Relaxed structures from a DFT study of La in place of Hf paired with a vacancy of O at the 180° domain wall on (100) in polar orthorhombic (Pca21) Hf0.5Zr0.5O2

They can include metastable forms and reference structures, such as a clean host or a free molecule. Learned potentials proposed many of the starting structures, and made any amorphous part.

The defect with the wall at one place (Hf31LaO127Zr32, charge +1), relaxed in r2SCAN+rVV10:
191
Lattice="5.0629 5.039 0 -5.0629 5.039 0 -0.0854 -0.0874 41.9046" pbc="T T T"
Hf -4.938 4.949 0.166
Hf 0.124 4.948 0.166
O -2.811 5.789 0.582
O 2.246 5.79 0.583
O -1.216 3.436 1.253
O -1.216 8.475 1.254
O 1.299 3.602 1.362
O 1.299 8.643 1.363
O -0.466 0.807 1.92
O -0.463 5.845 1.922
Zr -2.407 4.911 2.441
Zr 2.654 4.91 2.44
Hf 0.078 2.575 2.769
Hf 0.078 7.615 2.769
O -3.096 6.659 3.22
O 1.968 6.66 3.22
O -1.162 3.944 3.849
O 3.9 3.945 3.848
O -3.713 3.934 3.984
O 1.35 3.934 3.984
O -0.588 1.569 4.506
O -0.589 6.608 4.506
Zr -2.449 2.555 5.042
Zr -2.449 7.594 5.041
Hf 0.081 4.896 5.379
Hf 0.081 9.935 5.379
O -3.141 5.87 5.869
O 1.922 5.87 5.869
O -1.179 3.525 6.445
O -1.179 8.563 6.445
O 1.336 3.525 6.605
O 1.336 8.564 6.605
O -0.609 0.853 7.123
O -0.609 5.892 7.124
Zr -2.459 4.9 7.656
Zr 2.604 4.9 7.656
Hf 0.065 2.558 7.989
Hf 0.065 7.597 7.989
O -3.163 6.615 8.496
O 1.9 6.615 8.496
O -1.194 3.918 9.059
O 3.869 3.918 9.058
O -3.739 3.924 9.224
O 1.323 3.923 9.225
O -0.626 1.55 9.74
O -0.626 6.589 9.741
Zr -2.476 2.537 10.269
Zr -2.476 7.576 10.27
Hf 0.05 4.884 10.602
Hf 0.05 9.923 10.601
O -3.179 5.861 11.12
O 1.884 5.861 11.119
O -1.207 3.516 11.676
O -1.207 8.556 11.673
O 1.309 3.509 11.845
O 1.308 8.547 11.841
O -0.644 0.842 12.359
O -0.644 5.88 12.36
Zr -2.489 4.886 12.883
Zr 2.573 4.888 12.883
Hf 0.035 2.546 13.216
Hf 0.037 7.583 13.213
O -3.198 6.597 13.741
O 1.865 6.6 13.74
O -1.224 3.901 14.298
O 3.84 3.898 14.289
O -3.768 3.914 14.459
O 1.293 3.909 14.467
O -0.659 1.535 14.977
O -0.659 6.57 14.979
Zr -2.507 2.521 15.498
Zr -2.506 7.559 15.492
Hf 0.02 4.87 15.837
Hf 0.021 9.91 15.825
O 1.854 5.84 16.357
O -3.218 5.855 16.374
O -1.235 3.503 16.922
O -1.236 8.549 16.896
O 1.283 3.483 17.094
O 1.277 8.518 17.064
O -0.673 0.837 17.599
O -0.687 5.873 17.603
Zr -2.525 4.871 18.108
Zr 2.555 4.86 18.105
Hf -0.007 7.578 18.44
Hf 0.011 2.533 18.459
O -3.245 6.558 19.046
O 1.806 6.558 18.977
O 3.819 3.882 19.498
O -3.798 3.932 19.639
O -1.249 3.894 19.555
O 1.284 3.898 19.718
O -0.712 1.526 20.222
O -0.667 6.573 20.265
Zr -2.574 2.479 20.67
Zr 2.539 2.536 20.756
Hf 0.014 4.834 21.087
Hf 0.027 9.941 21.059
O 1.75 5.9 21.72
O -3.268 5.986 21.837
O 1.332 8.588 22.106
O -1.316 8.687 22.056
O -1.276 3.335 22.182
O 1.248 3.496 22.389
O -0.831 5.644 22.802
O -0.537 0.753 22.951
Zr -2.498 4.65 23.282
Zr 2.64 4.853 23.438
Hf -0.082 2.572 23.719
La 0.077 7.463 23.683
O 2.257 6.664 24.273
O -1.17 3.924 24.827
O 1.371 3.652 24.93
O -3.665 4.077 24.939
O 3.826 3.982 24.971
O -0.383 1.649 25.592
O -0.592 6.558 25.776
Zr -2.417 2.568 26.098
Zr -2.364 7.691 26.287
Hf 0.18 4.831 26.421
Hf -4.925 4.929 26.386
O 2.24 5.706 26.742
O -2.928 5.809 26.71
O -1.258 3.715 27.508
O 1.252 8.378 27.511
O 1.261 3.357 27.622
O -1.244 8.756 27.614
O 0.22 0.758 28.273
O 0.295 5.761 28.276
Zr -2.695 4.937 28.679
Zr 2.393 4.958 28.753
Hf -0.078 7.601 29.037
Hf -0.112 2.592 29.058
O -2.055 6.716 29.362
O 2.977 6.763 29.392
O -3.902 4.003 30.088
O 1.163 4.003 30.135
O 3.706 3.937 30.229
O -1.364 3.967 30.205
O 0.534 1.633 30.77
O 0.536 6.673 30.778
Zr -2.645 2.618 31.317
Zr 2.42 2.605 31.315
Hf -0.109 4.935 31.647
Hf 4.951 4.934 31.641
O -1.974 5.897 32.073
O 3.091 5.902 32.066
O 1.151 3.553 32.701
O 1.147 8.602 32.689
O -1.366 3.572 32.836
O -1.367 8.612 32.841
O 0.557 0.888 33.365
O 0.561 5.928 33.367
Zr -2.643 4.941 33.925
Zr 2.421 4.939 33.924
Hf -0.108 2.597 34.259
Hf -0.11 7.636 34.258
O -1.959 6.669 34.714
O 3.104 6.669 34.713
O -3.914 3.966 35.299
O 1.15 3.968 35.303
O -1.368 3.968 35.45
O 3.695 3.967 35.452
O 0.563 1.597 35.986
O 0.56 6.637 35.987
Zr -2.641 2.588 36.533
Zr 2.423 2.589 36.536
Hf -0.107 4.928 36.872
Hf -0.107 9.967 36.872
O -1.962 5.89 37.338
O 3.1 5.89 37.338
O 1.149 3.559 37.919
O 1.149 8.599 37.917
O -1.371 3.541 38.045
O -1.371 8.581 38.046
O 0.526 0.856 38.636
O 0.527 5.895 38.636
Zr -2.62 4.918 39.141
Zr 2.443 4.919 39.142
Hf -0.14 2.588 39.474
Hf -0.141 7.627 39.474
O -2.097 6.725 39.918
O 2.968 6.724 39.92
O -3.84 3.864 40.539
O 1.223 3.865 40.54
O -1.296 4.079 40.639
O 3.766 4.08 40.64
O 0.2 1.672 41.278
O 0.192 6.712 41.279
Zr -2.634 2.53 41.748
Zr 2.431 2.529 41.747

The defect with the wall at one place (Hf31LaO127Zr32, charge +1), relaxed in r2SCAN+rVV10:
191
Lattice="5.0629 5.039 0 -5.0629 5.039 0 -0.0854 -0.0874 41.9046" pbc="T T T"
Hf -4.94 4.942 0.167
Hf 0.123 4.942 0.167
O -2.814 5.786 0.582
O 2.249 5.786 0.582
O -1.216 3.434 1.254
O -1.216 8.473 1.254
O 1.3 3.598 1.362
O 1.3 8.637 1.362
O -0.464 0.804 1.922
O -0.464 5.843 1.922
Zr -2.408 4.91 2.441
Zr 2.655 4.91 2.441
Hf 0.079 2.574 2.77
Hf 0.079 7.613 2.77
O -3.094 6.659 3.221
O 1.969 6.659 3.221
O -1.161 3.945 3.849
O 3.902 3.945 3.849
O -3.712 3.935 3.984
O 1.35 3.935 3.985
O -0.587 1.571 4.508
O -0.587 6.61 4.508
Zr -2.447 2.559 5.043
Zr -2.447 7.598 5.043
Hf 0.083 4.899 5.38
Hf 0.083 9.938 5.38
O -3.139 5.875 5.87
O 1.924 5.875 5.87
O -1.177 3.53 6.446
O -1.177 8.569 6.446
O 1.339 3.53 6.607
O 1.339 8.569 6.606
O -0.606 0.859 7.125
O -0.606 5.898 7.125
Zr -2.457 4.908 7.658
Zr 2.607 4.908 7.658
Hf 0.069 2.565 7.99
Hf 0.068 7.604 7.99
O -3.159 6.624 8.498
O 1.904 6.624 8.498
O -1.19 3.928 9.06
O 3.873 3.928 9.059
O -3.736 3.933 9.226
O 1.327 3.933 9.227
O -0.622 1.561 9.742
O -0.622 6.599 9.742
Zr -2.471 2.55 10.271
Zr -2.471 7.589 10.272
Hf 0.056 4.895 10.604
Hf 0.056 9.935 10.603
O -3.175 5.875 11.122
O 1.888 5.874 11.121
O -1.202 3.531 11.678
O -1.201 8.57 11.675
O 1.315 3.523 11.848
O 1.314 8.561 11.844
O -0.638 0.858 12.361
O -0.638 5.896 12.361
Zr -2.483 4.902 12.885
Zr 2.58 4.905 12.886
Hf 0.041 2.561 13.219
Hf 0.043 7.598 13.216
O -3.192 6.614 13.746
O 1.872 6.618 13.743
O -1.216 3.92 14.299
O 3.848 3.917 14.29
O -3.76 3.933 14.462
O 1.3 3.928 14.47
O -0.653 1.554 14.979
O -0.653 6.589 14.98
Zr -2.498 2.542 15.5
Zr -2.497 7.581 15.495
Hf 0.028 4.891 15.839
Hf 0.03 9.931 15.828
O -3.213 5.88 16.381
O 1.859 5.864 16.361
O -1.226 3.526 16.923
O -1.228 8.573 16.899
O 1.294 3.505 17.098
O 1.288 8.543 17.069
O -0.667 0.863 17.599
O -0.681 5.9 17.601
Zr -2.515 4.894 18.11
Zr 2.563 4.889 18.108
Hf 0.001 7.605 18.443
Hf 0.02 2.556 18.46
O 1.813 6.584 18.986
O -3.244 6.571 19.064
O 3.83 3.916 19.502
O -1.236 3.924 19.552
O -3.788 3.957 19.648
O 1.3 3.921 19.715
O -0.703 1.557 20.222
O -0.674 6.601 20.249
Zr -2.559 2.516 20.679
Zr 2.546 2.561 20.759
Hf -5.036 4.93 21.065
Hf 0.032 4.872 21.076
O 1.756 5.951 21.722
O -3.304 6.071 21.918
O -3.701 3.614 22.122
O -1.304 8.7 22.054
O -1.256 3.371 22.183
O 1.256 3.563 22.382
O -0.819 5.7 22.761
O -0.596 0.78 22.928
Zr -2.456 4.705 23.302
Zr 2.628 4.871 23.443
Hf -0.045 2.569 23.688
La 0.084 7.517 23.681
O 2.173 6.617 24.334
O -1.139 3.903 24.794
O 1.386 3.618 24.944
O 3.836 4.03 24.998
O -3.621 4.11 24.983
O -0.434 1.621 25.535
O -0.856 6.443 25.568
Zr -2.384 2.586 26.101
Zr -2.361 7.689 26.287
Hf -4.953 4.95 26.427
Hf 0.112 4.873 26.418
O 1.948 5.851 26.841
O -3.146 5.928 26.904
O -1.151 3.589 27.463
O -1.143 8.638 27.572
O 1.355 8.564 27.565
O 1.349 3.58 27.664
O -0.529 0.888 28.228
O -0.475 5.891 28.197
Zr -2.449 4.949 28.7
Zr 2.604 4.978 28.758
Hf 0.137 2.611 29.062
Hf 0.144 7.647 29.054
O -2.821 6.802 29.397
O 2.201 6.827 29.391
O -1.268 3.835 30.139
O 3.794 3.848 30.166
O -3.816 4.178 30.151
O 1.251 4.178 30.197
O 0.238 1.733 30.89
O 0.206 6.771 30.89
Zr -2.659 2.606 31.338
Zr 2.415 2.597 31.337
Hf -0.111 4.928 31.66
Hf 4.957 4.933 31.65
O -2.085 5.826 32.03
O 2.986 5.841 32.017
O 1.161 3.511 32.732
O 1.158 8.556 32.718
O -1.359 3.565 32.828
O -1.357 8.611 32.834
O 0.518 0.839 33.398
O 0.524 5.883 33.392
Zr -2.651 4.918 33.929
Zr 2.414 4.915 33.927
Hf -0.111 2.58 34.261
Hf -0.113 7.62 34.26
O -1.979 6.663 34.695
O 3.082 6.663 34.693
O -3.917 3.952 35.311
O 1.148 3.956 35.315
O -1.37 3.95 35.448
O 3.693 3.95 35.45
O 0.551 1.588 35.994
O 0.549 6.627 35.993
Zr -2.646 2.574 36.533
Zr 2.417 2.575 36.536
Hf -0.11 4.912 36.873
Hf -0.11 9.951 36.873
O -1.97 5.873 37.331
O 3.093 5.874 37.331
O 1.148 3.545 37.923
O 1.148 8.584 37.921
O -1.373 3.528 38.044
O -1.373 8.567 38.045
O 0.52 0.842 38.638
O 0.52 5.881 38.638
Zr -2.622 4.908 39.141
Zr 2.441 4.908 39.142
Hf -0.142 2.577 39.474
Hf -0.142 7.616 39.474
O -2.101 6.715 39.917
O 2.962 6.716 39.917
O -3.841 3.857 40.542
O 1.222 3.857 40.542
O -1.298 4.071 40.639
O 3.765 4.071 40.639
O 0.19 1.666 41.28
O 0.19 6.705 41.28
Zr -2.632 2.525 41.748
Zr 2.431 2.525 41.748
